Relaxed crystal structures

Ho2SbO2 (I4/mmm), relaxed in r2SCAN:
{"group": "I4/mmm", "cell": {"a": 3.81, "c": 13.201}, "sites": [["Ho", "4e", 0, 0, 0.3337], ["Sb", "2a", 0, 0, 0], ["O", "4d", 0, 0.5, 0.25]]}

Ac2ZnO2 (I4/mmm), relaxed in r2SCAN:
{"group": "I4/mmm", "cell": {"a": 4.269, "c": 13.489}, "sites": [["Ac", "4e", 0, 0, 0.3434], ["Zn", "2a", 0, 0, 0], ["O", "4d", 0, 0.5, 0.25]]}

Ho2CdH2 (I4/mmm), relaxed in r2SCAN:
{"group": "I4/mmm", "cell": {"a": 3.727, "c": 12.073}, "sites": [["Ho", "4e", 0, 0, 0.3469], ["Cd", "2a", 0, 0, 0], ["H", "4d", 0, 0.5, 0.25]]}

HgTh2N2 (I4/mmm), relaxed in r2SCAN:
{"group": "I4/mmm", "cell": {"a": 4.154, "c": 12.584}, "sites": [["Th", "4e", 0, 0, 0.3387], ["Hg", "2a", 0, 0, 0], ["N", "4d", 0, 0.5, 0.25]]}

Ac2MgO2 (I4/mmm), relaxed in r2SCAN:
{"group": "I4/mmm", "cell": {"a": 4.243, "c": 15.619}, "sites": [["Ac", "4e", 0, 0, 0.3308], ["Mg", "2a", 0, 0, 0], ["O", "4d", 0, 0.5, 0.25]]}
